Relaxed surfaces of LaPd2Al2 (P4/nmm)

Miller indices refer to the conventional cell with roughly a = 4.4 Å, c = 10.0 Å. A slab's termination, or an adsorbate's site, needn't be the most stable one. Unless it was free, the lattice is the bulk crystal's, which may come from another functional.

A (001) slab (8 Al, 4 La and 8 Pd atoms), relaxed in r2SCAN with the first 10 atoms held:
20
Lattice="4.4242 0 0 0 4.4242 0 0 0 34.5123" pbc="T T F"
Pd 1.106 1.106 12.767
Al 3.318 1.106 14.073
Al 1.106 3.318 14.073
Pd 3.318 3.318 15.378
La 1.106 1.106 16.615
Al 3.318 3.318 17.897
Pd 3.318 1.106 19.112
Pd 1.106 3.318 19.112
Al 1.106 1.106 20.326
La 3.318 3.318 21.608
Al 3.318 3.318 7.925
Pd 3.318 1.106 8.98
Pd 1.106 3.318 8.98
Al 1.106 1.106 10.197
La 3.318 3.318 11.501
Pd 1.106 1.106 22.857
Al 3.318 1.106 24.157
Al 1.106 3.318 24.157
Pd 3.318 3.318 25.518
La 1.106 1.106 26.49

A (103) slab (16 Al, 8 La and 16 Pd atoms), relaxed in r2SCAN:
40
Lattice="4.4242 0 0 0 16.6648 0 0 0 25.0038" pbc="T T F"
Pd 1.106 10.373 7.988
Al 3.318 1.877 8.136
Al 1.106 7.9 8.104
Pd 3.318 16.082 8.38
La 3.318 5.203 8.551
La 1.106 13.708 8.597
Al 3.318 11.156 8.674
Pd 1.106 2.831 8.841
Pd 3.318 8.606 8.953
Al 1.106 0.326 9.236
Pd 1.106 6.828 10.328
Pd 3.318 12.716 10.726
Al 3.318 15.238 10.676
Al 1.106 4.348 10.846
La 1.106 10.261 10.998
Al 3.318 7.677 11.269
La 3.318 1.87 11.444
Pd 1.106 16.103 11.662
Pd 3.318 5.156 11.763
Al 1.106 13.522 11.885
Al 3.318 11.807 13.119
Pd 1.106 3.508 13.24
Pd 3.318 9.226 13.342
La 1.106 6.795 13.559
Al 1.106 0.987 13.734
La 3.318 15.068 14.006
Al 3.318 4.317 14.157
Al 1.106 10.091 14.327
Pd 1.106 12.613 14.277
Pd 3.318 1.837 14.676
Al 3.318 8.338 15.768
Pd 1.106 0.059 16.051
Pd 3.318 5.833 16.163
Al 1.106 14.174 16.33
La 3.318 11.622 16.407
La 1.106 3.461 16.453
Pd 1.106 9.247 16.624
Al 3.318 0.765 16.899
Al 1.106 6.787 16.868
Pd 3.318 14.957 17.016

A (112) slab (16 Al, 8 La and 16 Pd atoms), relaxed in r2SCAN:
40
Lattice="6.2567 0 0 0 11.8618 0 0 0 24.9904" pbc="T T F"
Al 0 10.37 7.936
Pd 0 4.271 8.322
La 3.128 5.676 8.524
La 3.128 11.39 8.527
Al 1.725 2.496 8.629
Al 4.532 2.496 8.629
Pd 1.521 8.539 8.6
Pd 4.736 8.539 8.6
Pd 0 0.715 9.042
Al 0 6.642 9.125
Al 3.128 8.752 10.466
Pd 3.128 2.885 10.712
Al 1.534 0.92 11.138
Al 4.723 0.92 11.138
Pd 1.559 6.857 11.125
Pd 4.697 6.857 11.125
La 0 9.833 11.13
La 0 3.974 11.186
Pd 3.128 10.891 11.821
Al 3.128 5.085 11.887
Al 0 7.088 13.103
Pd 0 1.282 13.17
La 3.128 8.199 13.805
La 3.128 2.339 13.86
Pd 1.569 5.316 13.865
Pd 4.688 5.316 13.865
Al 1.595 11.253 13.853
Al 4.662 11.253 13.853
Pd 0 9.288 14.279
Al 0 3.421 14.524
Al 3.128 5.531 15.865
Pd 3.128 11.458 15.948
Pd 1.608 3.634 16.39
Pd 4.649 3.634 16.39
Al 1.403 9.677 16.361
Al 4.853 9.677 16.361
La 0 0.783 16.463
La 0 6.497 16.466
Pd 3.128 7.902 16.669
Al 3.128 1.803 17.055

A (100) slab (12 Al, 6 La and 12 Pd atoms), relaxed in r2SCAN:
30
Lattice="4.4242 0 0 0 10.0775 0 0 0 26.7004" pbc="T T F"
Al 1.106 1.209 7.708
Pd 1.106 3.743 7.927
Pd 3.318 0.104 8.037
Al 3.318 4.975 7.952
La 1.106 7.726 8.01
Pd 1.106 0.011 10.035
La 3.318 2.459 9.999
Pd 3.318 6.415 9.969
Al 1.106 5.047 10.089
Al 3.318 8.909 10.136
Al 3.318 5.036 12.144
Pd 3.318 0.053 12.294
Al 1.106 1.249 12.255
Pd 1.106 3.771 12.303
La 1.106 7.561 12.28
La 3.318 2.516 14.42
Pd 3.318 6.306 14.397
Al 3.318 8.828 14.446
Pd 1.106 10.025 14.406
Al 1.106 5.042 14.556
Al 1.106 1.169 16.565
Al 3.318 5.03 16.611
Pd 1.106 3.662 16.732
La 1.106 7.618 16.701
Pd 3.318 10.066 16.665
La 3.318 2.351 18.69
Al 1.106 5.103 18.748
Pd 1.106 9.973 18.663
Pd 3.318 6.335 18.774
Al 3.318 8.868 18.992

A (102) slab (16 Al, 8 La and 16 Pd atoms), relaxed in r2SCAN with the first 13 atoms held:
40
Lattice="4.4242 0 0 0 13.4108 0 0 0 28.9381" pbc="T T F"
Pd 1.106 5.383 12.807
La 1.106 8.719 12.792
Al 1.106 12.089 12.807
Al 3.318 6.296 13.608
Al 1.106 3.012 13.668
La 3.318 0.588 14.484
Pd 3.318 3.924 14.469
Al 3.318 10.629 14.469
Pd 3.318 8.189 15.27
Pd 1.106 11.61 15.33
Pd 1.106 2.464 16.131
La 1.106 5.8 16.116
Al 1.106 9.17 16.131
Al 3.318 2.99 8.055
La 3.318 6.357 8.13
Pd 1.106 4.094 8.562
Pd 3.318 0.586 8.818
Al 1.106 1.645 9.38
La 1.106 11.631 9.504
Pd 1.106 8.162 9.585
Al 3.318 9.167 10.169
Al 1.106 5.805 10.392
Pd 3.318 6.789 11.132
Al 3.318 0.065 11.209
La 3.318 3.436 11.278
Pd 3.318 11.052 11.881
Pd 1.106 1.104 11.961
Al 3.318 3.412 16.922
Al 1.106 0.105 17.033
Pd 3.318 1.079 17.827
Al 3.318 7.692 17.848
La 3.318 11.106 17.811
Pd 1.106 8.722 18.579
Pd 3.318 5.252 18.673
La 1.106 2.976 19.347
Al 1.106 6.347 19.276
Pd 1.106 13.059 19.527
Al 1.106 10.569 20.232
Al 3.318 0.508 20.252
Pd 3.318 11.537 20.737

A (101) slab (12 Al, 6 La and 12 Pd atoms), relaxed in r2SCAN:
30
Lattice="4.4242 0 0 0 11.0059 0 0 0 27.7747" pbc="T T F"
La 3.318 5.648 8.185
Al 3.318 2.382 9.041
Pd 1.106 7.78 9.129
Pd 1.106 3.632 9.199
Al 3.318 8.987 9.273
Pd 3.318 0.254 10.392
Al 1.106 5.756 10.523
Al 1.106 1.507 10.645
Pd 3.318 6.919 10.931
La 1.106 9.273 11.8
La 3.318 3.761 11.961
Al 3.318 0.548 12.923
Pd 1.106 6.149 12.958
Pd 1.106 1.755 13.246
Al 3.318 7.295 13.424
Al 1.106 4.046 14.351
Pd 3.318 9.586 14.529
Pd 3.318 5.193 14.817
Al 1.106 10.793 14.852
La 1.106 7.581 15.814
La 3.318 2.068 15.975
Pd 1.106 4.422 16.843
Al 3.318 9.834 17.13
Al 3.318 5.585 17.252
Pd 1.106 0.081 17.383
Al 1.106 2.354 18.502
Pd 3.318 3.562 18.646
Pd 3.318 7.709 18.576
Al 1.106 8.959 18.733
La 1.106 5.693 19.59

A (104) slab (20 Al, 10 La and 20 Pd atoms), relaxed in r2SCAN with the first 15 atoms held:
50
Lattice="4.4242 0 0 0 20.3648 0 0 0 26.6262" pbc="T T F"
Pd 3.318 4.026 12.238
Al 3.318 6.549 12.199
La 1.106 9.106 12.219
Pd 3.318 11.64 12.199
Al 3.318 14.208 12.238
Pd 1.106 2.103 13.333
Al 1.106 12.286 13.333
Pd 1.106 14.854 13.373
La 3.318 17.388 13.353
Al 1.106 19.945 13.373
Pd 3.318 0.181 14.428
Al 3.318 2.704 14.388
La 1.106 5.261 14.408
Pd 3.318 7.795 14.388
Al 3.318 10.364 14.428
Pd 3.318 19.256 7.993
Al 3.318 1.338 8.057
Pd 1.106 2.15 8.919
La 3.318 4.519 9.045
Al 1.106 7.176 9.03
Al 1.106 19.939 8.95
Pd 1.106 9.636 9.235
Pd 3.318 7.751 9.993
Al 3.318 10.324 10.022
La 1.106 12.891 10.124
Pd 3.318 15.399 10.088
Al 3.318 17.926 10.062
Pd 1.106 5.848 11.126
Al 1.106 16.096 11.085
La 3.318 0.779 11.241
Al 1.106 3.331 11.172
Pd 1.106 18.647 11.163
Al 1.106 8.499 15.47
Pd 1.106 11.033 15.604
La 3.318 13.523 15.592
Al 1.106 16.117 15.553
Pd 1.106 18.694 15.583
La 1.106 1.599 16.552
Pd 3.318 4.021 16.625
Pd 3.318 16.816 16.624
Al 3.318 19.375 16.636
Al 3.318 6.579 16.703
Al 1.106 4.865 17.584
Pd 1.106 7.353 17.641
La 3.318 9.77 17.656
Al 1.106 12.309 17.808
Pd 1.106 14.878 17.776
La 1.106 17.872 18.541
Pd 3.318 13 18.581
Al 3.318 15.455 18.763

A (111) slab (32 Al, 16 La and 32 Pd atoms), relaxed in r2SCAN:
80
Lattice="6.2567 0 0 0 21.1038 0 0 0 27.5908" pbc="T T F"
Al 1.737 3.669 8.063
Al 4.52 3.669 8.063
Al 0 20.832 8.223
Al 3.128 10.483 8.325
La 3.128 0.808 8.645
Pd 0 2.124 8.79
La 0 11.777 8.92
Pd 3.128 12.799 9.149
Pd 1.57 8.917 9.431
Pd 4.686 8.917 9.431
Pd 1.505 19.221 9.362
Pd 4.752 19.221 9.362
Pd 3.128 4.768 9.777
La 0 5.965 9.967
Pd 0 14.985 10.02
La 3.128 16.366 10.015
Al 3.128 7.187 10.335
Al 0 17.471 10.312
Al 1.544 2.932 10.766
Al 4.713 2.932 10.766
Al 1.703 13.526 11.075
Al 4.554 13.526 11.075
Al 3.128 19.845 11.134
Al 0 9.447 11.269
La 0 0.004 11.404
La 3.128 10.571 11.592
Pd 3.128 1.192 11.868
Pd 0 11.864 12.053
Pd 1.532 18.214 12.221
Pd 4.725 18.214 12.221
Pd 1.569 7.737 12.282
Pd 4.687 7.737 12.282
Pd 0 3.818 12.594
La 3.128 4.938 12.99
Pd 3.128 14.361 12.959
La 0 15.501 13.109
Al 0 6.165 13.431
Al 3.128 16.775 13.487
Al 1.506 2.067 13.651
Al 4.751 2.067 13.651
Al 1.622 12.544 13.939
Al 4.634 12.544 13.939
Al 0 18.94 14.103
Al 3.128 8.447 14.16
La 3.128 20.214 14.482
Pd 0 0.25 14.632
La 0 9.674 14.601
Pd 3.128 10.793 14.996
Pd 1.559 6.874 15.309
Pd 4.698 6.874 15.309
Pd 1.597 17.502 15.369
Pd 4.66 17.502 15.369
Pd 3.128 2.747 15.537
Pd 0 13.419 15.722
La 0 4.041 15.999
La 3.128 14.607 16.187
Al 3.128 5.164 16.322
Al 1.426 1.085 16.516
Al 4.831 1.085 16.516
Al 0 15.87 16.457
Al 1.585 11.679 16.825
Al 4.672 11.679 16.825
Al 0 7.424 17.256
Al 3.128 18.244 17.279
La 3.128 8.647 17.624
La 0 19.349 17.575
Pd 3.128 20.73 17.57
Pd 0 9.844 17.814
Pd 1.558 5.695 18.16
Pd 4.699 5.695 18.16
Pd 1.623 16.494 18.229
Pd 4.633 16.494 18.229
Pd 0 1.812 18.441
La 3.128 2.834 18.671
Pd 3.128 12.487 18.801
La 0 13.803 18.946
Al 0 4.129 19.266
Al 3.128 14.884 19.368
Al 1.392 10.943 19.528
Al 4.865 10.943 19.528

A (113) slab (20 Al, 10 La and 20 Pd atoms), relaxed in r2SCAN with the first 19 atoms held:
50
Lattice="6.2567 0 0 3.1284 13.7708 0 0 0 26.7539" pbc="T T F"
Pd 1.564 5.243 11.509
Pd 4.693 5.243 11.509
Al 3.128 3.288 11.826
La 6.257 8.136 12.066
Pd 3.128 13.083 12.399
Al 4.693 11.062 12.654
Al 7.821 11.062 12.654
Pd 3.128 9.041 12.909
La 3.128 0.218 13.241
Al 6.257 5.065 13.481
Pd 1.564 3.111 13.798
Pd 4.693 3.111 13.798
Al 6.257 1.156 14.116
La 3.128 6.004 14.355
Pd 6.257 10.951 14.688
Al 4.693 8.93 14.943
Al 7.821 8.93 14.943
Pd 6.257 6.909 15.198
La 3.128 11.856 15.531
Al 1.812 1.705 8.155
Al 4.446 1.706 8.156
Pd 6.257 3.339 8.154
Pd 6.257 0.088 8.617
La 3.127 4.761 8.624
Al 6.256 9.247 8.978
Pd 4.724 7.358 9.326
Pd 7.787 7.358 9.328
Al 6.255 5.405 9.525
La 3.129 10.266 9.745
Pd 3.129 1.37 10.262
Al 4.745 13.087 10.367
Al 7.769 13.087 10.368
Pd 6.256 11.091 10.592
La 6.258 2.341 10.931
Al 3.128 7.225 11.207
Al 3.128 3.003 15.774
Pd 1.56 1.097 16.089
Pd 4.697 1.098 16.087
Al 6.258 12.85 16.345
La 6.256 3.965 16.652
Pd 3.127 8.927 17.054
Al 1.59 6.972 17.175
Al 4.665 6.973 17.175
Pd 3.128 4.957 17.293
La 6.254 9.868 17.772
Al 6.256 0.89 18.05
Pd 4.671 12.727 18.261
Pd 7.841 12.728 18.263
Al 3.126 10.836 18.603
La 3.128 1.618 18.692

A (201) slab (20 Al, 10 La and 20 Pd atoms), relaxed in r2SCAN:
50
Lattice="4.4242 0 0 0 20.6348 0 0 0 26.4432" pbc="T T F"
Al 3.318 4.681 8.16
Pd 1.106 5.924 8.294
Al 1.106 8.472 8.58
La 3.318 17.502 8.668
Al 3.318 0.377 9.063
Pd 3.318 9.474 9.131
Pd 1.106 19.826 9.161
La 1.106 11.938 9.535
Pd 3.318 2.832 9.781
Al 1.106 4.154 10.044
Al 3.318 14.5 10.026
Pd 1.106 15.733 10.089
La 3.318 6.766 10.558
Al 1.106 18.124 10.923
Pd 1.106 9.168 11.083
Pd 3.318 19.348 11.088
Al 3.318 10.346 11.425
La 1.106 1.187 11.552
Pd 3.318 12.785 11.834
Al 3.318 3.767 12.149
Al 1.106 14.062 12.138
Pd 1.106 4.989 12.45
La 3.318 16.473 12.693
Al 1.106 7.457 12.967
Pd 3.318 8.624 13.211
Pd 1.106 19.009 13.232
Al 3.318 20.175 13.476
La 1.106 11.16 13.75
Pd 3.318 2.008 13.993
Al 1.106 3.23 14.295
Al 3.318 13.57 14.305
Pd 1.106 14.847 14.609
La 3.318 5.811 14.891
Al 1.106 17.286 15.018
Pd 1.106 8.284 15.355
Pd 3.318 18.464 15.36
Al 3.318 9.508 15.52
La 1.106 0.231 15.885
Al 3.318 2.843 16.399
Pd 3.318 11.899 16.355
Al 1.106 13.132 16.417
Pd 1.106 4.166 16.663
La 3.318 15.694 16.908
Pd 3.318 7.806 17.282
Pd 1.106 18.158 17.313
Al 1.106 6.62 17.381
La 1.106 10.13 17.775
Al 3.318 19.161 17.863
Pd 3.318 1.074 18.15
Al 1.106 2.317 18.283

A (110) slab (16 Al, 8 La and 16 Pd atoms), relaxed in r2SCAN with the first 20 atoms held:
40
Lattice="6.2567 0 0 0 10.0775 0 0 0 26.5892" pbc="T T F"
Al 0 1.214 10.948
La 3.128 2.497 10.948
Pd 0 3.733 10.948
Pd 3.128 6.344 10.948
La 0 7.581 10.948
Al 3.128 8.863 10.948
Pd 1.564 0 12.513
Pd 4.693 0 12.513
Al 1.564 5.039 12.513
Al 4.693 5.039 12.513
Al 3.128 1.214 14.077
La 0 2.497 14.077
Pd 3.128 3.733 14.077
Pd 0 6.344 14.077
La 3.128 7.581 14.077
Al 0 8.863 14.077
Pd 1.564 0 15.641
Pd 4.693 0 15.641
Al 1.564 5.039 15.641
Al 4.693 5.039 15.641
Al 3.128 1.21 7.838
Al 0 8.868 7.838
La 0 2.552 7.976
Pd 3.128 3.69 7.993
Pd 0 6.388 7.993
La 3.128 7.525 7.976
Pd 1.564 0 9.323
Pd 4.693 0 9.323
Al 1.564 5.039 9.44
Al 4.693 5.039 9.44
Pd 0 3.648 17.174
Pd 3.128 6.429 17.174
Al 0 1.176 17.312
La 3.128 2.311 17.301
La 0 7.766 17.301
Al 3.128 8.901 17.312
Al 1.564 5.039 18.443
Al 4.693 5.039 18.443
Pd 1.564 0 18.75
Pd 4.693 0 18.75
